Relaxed structures: Mg2C

In Mg2C, one Mg atom in 32 was replaced by Co, Te or Pb. All runs used one cell of 48 atoms, in which the atoms and the lattice relaxed.

Mg2C (Fm-3m), relaxed in N12 (VASP):
{"group": "Fm-3m", "cell": {"a": 5.364}, "sites": [["C", "4a", 0, 0, 0], ["Mg", "8c", 0.25, 0.25, 0.25]]}

Co substituting for Mg in Mg2C (Fm-3m), 1 in 32, spin-polarized, relaxed in PBEsol (our DFT code):
{"group": "I-43m", "cell": {"a": 10.81}, "sites": [["C", "8c", 0.1222, 0.1222, 0.1222], ["C", "24g", 0.1252, 0.3744, 0.3744], ["Co", "2a", 0, 0, 0], ["Mg", "6b", 0, 0, 0.5], ["Mg", "8c", 0.2482, 0.2482, 0.2482], ["Mg", "12d", 0, 0.25, 0.5], ["Mg", "12e", 0, 0, 0.2425], ["Mg", "24g", 0.0022, 0.2503, 0.7497]]}

Co substituting for Mg in Mg2C (Fm-3m), 1 in 32, spin-polarized, relaxed in N12 (VASP):
{"group": "I-43m", "cell": {"a": 10.693}, "sites": [["C", "8c", 0.1225, 0.1225, 0.1225], ["C", "24g", 0.1254, 0.1254, 0.6254], ["Co", "2a", 0, 0, 0], ["Mg", "6b", 0, 0, 0.5], ["Mg", "8c", 0.2487, 0.2487, 0.2487], ["Mg", "12d", 0, 0.25, 0.5], ["Mg", "12e", 0, 0, 0.2425], ["Mg", "24g", 0.0018, 0.2503, 0.7497]]}

Co substituting for Mg in Mg2C (Fm-3m), 1 in 32, spin-polarized, relaxed in r2SCAN (our DFT code):
{"group": "I-43m", "cell": {"a": 10.815}, "sites": [["C", "8c", 0.1233, 0.1233, 0.1233], ["C", "24g", 0.1253, 0.3746, 0.3746], ["Co", "2a", 0, 0, 0], ["Mg", "6b", 0, 0, 0.5], ["Mg", "8c", 0.2489, 0.2489, 0.2489], ["Mg", "12d", 0, 0.25, 0.5], ["Mg", "12e", 0, 0, 0.2437], ["Mg", "24g", 0.0015, 0.2504, 0.7496]]}

Co substituting for Mg in Mg2C (Fm-3m), 1 in 32, spin-polarized, relaxed in HSE06 (our DFT code):
{"group": "I-43m", "cell": {"a": 10.804}, "sites": [["C", "8c", 0.1234, 0.1234, 0.1234], ["C", "24g", 0.1252, 0.3746, 0.3746], ["Co", "2a", 0, 0, 0], ["Mg", "6b", 0, 0, 0.5], ["Mg", "8c", 0.249, 0.249, 0.249], ["Mg", "12d", 0, 0.25, 0.5], ["Mg", "12e", 0, 0, 0.2452], ["Mg", "24g", 0.0013, 0.2502, 0.7498]]}

Te substituting for Mg in Mg2C (Fm-3m), 1 in 32, relaxed in PBEsol (our DFT code) (doubtful: the cells may differ in a second way, such as a distortion that only some of them made, so their differences needn't come from the stated change):
48
Lattice="-5.4946 -5.4948 5.4939 -5.5043 5.4987 -5.4997 -5.5004 -5.4965 -5.5014" pbc="T T T"
Mg -9.33 -3.817 -6.976
Mg -12.15 -4.005 -6.804
Mg -6.953 1.179 -6.764
Mg -6.812 -1.645 -6.675
Mg -9.551 -1.074 -6.732
Mg -14.888 -4.197 -6.473
C -5.514 -0.156 -5.491
C -8.404 -2.594 -5.371
C -8.105 2.624 -5.35
Mg -7.303 -4.309 -4.568
Mg -9.954 -3.997 -4.202
Mg -6.584 3.984 -4.204
Mg -12.795 -3.873 -4.037
Mg -9.715 -1.276 -4.022
Mg -6.787 1.275 -4.034
Mg -6.984 -1.448 -3.924
Mg -11.918 -6.503 -3.825
Mg -9.511 1.454 -3.808
Te -4.631 -4.61 -3.639
C -8.279 -5.473 -2.893
C -10.977 -8.213 -2.781
C -5.362 2.728 -2.767
C -13.569 -5.656 -2.683
C -11.163 -2.747 -2.741
C -5.567 -2.566 -2.584
C -8.26 -0.005 -2.59
Mg -7.017 -4.038 -1.673
Mg -4.428 -0.914 -1.732
Mg -9.517 -6.932 -1.604
Mg -6.773 -6.763 -1.481
Mg -9.725 -4.202 -1.471
Mg -1.656 -1.569 -1.443
Mg -9.829 -1.472 -1.299
Mg -7.077 -1.298 -1.098
Mg -4.307 -3.683 -0.964
C -8.065 -8.055 -0.186
C -8.38 -2.889 -0.152
C -5.481 -5.349 0.024
C -5.474 0.025 -0.028
Mg -9.707 -7.269 1.13
Mg -6.773 -3.814 1.069
Mg -3.825 -1.271 1.076
Mg -6.941 -6.637 1.261
Mg -9.55 -4.434 1.252
Mg -9.181 -1.782 1.563
C -8.224 -5.464 2.724
Mg -6.517 -4.416 3.662
C -5.669 -5.555 5.316

Te substituting for Mg in Mg2C (Fm-3m), 1 in 32, relaxed in N12 (VASP) (doubtful: the cells may differ in a second way, such as a distortion that only some of them made, so their differences needn't come from the stated change):
48
Lattice="-5.4447 -5.4448 5.4455 -5.4412 5.4447 -5.4421 -5.4413 -5.4463 -5.4437" pbc="T T T"
Te -10.013 0.86 -9.017
Mg -9.173 -3.756 -6.922
Mg -11.997 -3.953 -6.714
Mg -6.911 1.131 -6.669
Mg -6.718 -1.696 -6.573
Mg -9.43 -1.04 -6.634
Mg -14.709 -4.187 -6.372
C -10.865 -5.421 -5.457
C -5.458 -0.178 -5.436
C -8.336 -2.55 -5.283
C -7.999 2.571 -5.27
Mg -7.219 -4.278 -4.558
Mg -9.848 -3.934 -4.174
Mg -6.489 3.924 -4.172
Mg -12.666 -3.822 -3.979
Mg -9.641 -1.238 -3.951
Mg -6.687 1.24 -3.97
Mg -6.941 -1.455 -3.847
Mg -11.738 -6.394 -3.713
Mg -9.38 1.464 -3.749
C -8.19 -5.427 -2.879
C -10.871 -8.148 -2.739
C -13.442 -5.608 -2.654
C -11.069 -2.726 -2.706
C -5.286 2.701 -2.733
C -5.519 -2.546 -2.552
C -8.173 -0.007 -2.537
Mg -4.453 -0.845 -1.773
Mg -6.974 -3.986 -1.672
Mg -9.397 -6.894 -1.611
Mg -6.687 -6.685 -1.475
Mg -9.659 -4.193 -1.474
Mg -1.698 -1.588 -1.444
Mg -9.759 -1.493 -1.256
Mg -7.033 -1.274 -1.023
Mg -4.296 -3.59 -0.93
C -7.976 -7.973 -0.189
C -8.324 -2.891 -0.163
C -5.432 -5.281 0.028
Mg -6.687 -3.73 1.044
Mg -3.76 -1.231 1.008
Mg -9.637 -7.236 1.104
Mg -6.9 -6.551 1.236
Mg -9.431 -4.412 1.218
Mg -9.048 -1.786 1.567
C -8.149 -5.418 2.709
Mg -6.394 -4.449 3.58
C -5.606 -5.511 5.281

Te substituting for Mg in Mg2C (Fm-3m), 1 in 32, relaxed in r2SCAN (our DFT code) (doubtful: the cells may differ in a second way, such as a distortion that only some of them made, so their differences needn't come from the stated change):
48
Lattice="-5.491 -5.4925 5.4905 -5.5117 5.4997 -5.504 -5.5045 -5.4831 -5.4946" pbc="T T T"
Mg -9.427 -3.844 -6.928
Mg -12.212 -4.006 -6.841
Mg -9.56 -1.099 -6.76
Mg -6.918 1.223 -6.815
Mg -6.819 -1.57 -6.702
Mg -14.957 -4.11 -6.535
C -10.995 -5.45 -5.527
C -5.511 -0.116 -5.484
C -8.374 -2.612 -5.409
C -8.134 2.664 -5.392
Mg -7.32 -4.287 -4.519
Mg -9.959 -4.042 -4.153
Mg -6.616 4.012 -4.206
Mg -12.79 -3.921 -4.086
Mg -6.841 1.306 -4.078
Mg -6.931 -1.416 -3.964
Mg -9.667 -1.321 -4.05
Mg -11.986 -6.582 -3.893
Mg -9.575 1.405 -3.85
Te -4.654 -4.566 -3.676
C -8.289 -5.448 -2.862
C -10.958 -8.205 -2.762
C -5.387 2.729 -2.784
C -13.544 -5.656 -2.672
C -11.136 -2.731 -2.743
C -5.558 -2.55 -2.584
C -8.264 0.002 -2.626
Mg -6.982 -4.034 -1.644
Mg -4.35 -0.991 -1.632
Mg -9.536 -6.868 -1.545
Mg -6.783 -6.763 -1.466
Mg -9.688 -4.143 -1.426
Mg -1.6 -1.534 -1.44
Mg -9.796 -1.408 -1.326
Mg -7.053 -1.294 -1.158
Mg -4.262 -3.752 -0.999
C -8.065 -8.043 -0.181
C -0.195 -0.043 -0.196
C -8.342 -2.84 -0.126
C -5.463 -5.365 0.026
Mg -6.814 -3.895 1.098
Mg -9.636 -7.192 1.187
Mg -3.857 -1.321 1.165
Mg -6.885 -6.686 1.279
Mg -9.601 -4.388 1.305
Mg -9.223 -1.744 1.546
C -8.232 -5.477 2.703
Mg -6.619 -4.331 3.726

Pb substituting for Mg in Mg2C (Fm-3m), 1 in 32, spin-polarized, relaxed in PBEsol (our DFT code):
{"group": "I-43m", "cell": {"a": 10.946}, "sites": [["C", "8c", 0.1366, 0.1366, 0.1366], ["C", "24g", 0.1229, 0.1229, 0.6258], ["Mg", "6b", 0, 0, 0.5], ["Mg", "8c", 0.2411, 0.2411, 0.7589], ["Mg", "12d", 0, 0.25, 0.5], ["Mg", "12e", 0, 0, 0.2565], ["Mg", "24g", 0.0081, 0.2517, 0.2517], ["Pb", "2a", 0, 0, 0]]}

Pb substituting for Mg in Mg2C (Fm-3m), 1 in 32, spin-polarized, relaxed in N12 (VASP):
{"group": "I-43m", "cell": {"a": 10.833}, "sites": [["C", "8c", 0.1364, 0.1364, 0.1364], ["C", "24g", 0.123, 0.123, 0.6258], ["Mg", "6b", 0, 0, 0.5], ["Mg", "8c", 0.2406, 0.2406, 0.7594], ["Mg", "12d", 0, 0.25, 0.5], ["Mg", "12e", 0, 0, 0.2573], ["Mg", "24g", 0.0081, 0.2518, 0.2518], ["Pb", "2a", 0, 0, 0]]}

Pb substituting for Mg in Mg2C (Fm-3m), 1 in 32, spin-polarized, relaxed in r2SCAN (our DFT code):
{"group": "I-43m", "cell": {"a": 10.947}, "sites": [["C", "8c", 0.1373, 0.1373, 0.1373], ["C", "24g", 0.1228, 0.1228, 0.6259], ["Mg", "6b", 0, 0, 0.5], ["Mg", "8c", 0.2409, 0.2409, 0.7591], ["Mg", "12d", 0, 0.25, 0.5], ["Mg", "12e", 0, 0, 0.2565], ["Mg", "24g", 0.0085, 0.2518, 0.2518], ["Pb", "2a", 0, 0, 0]]}
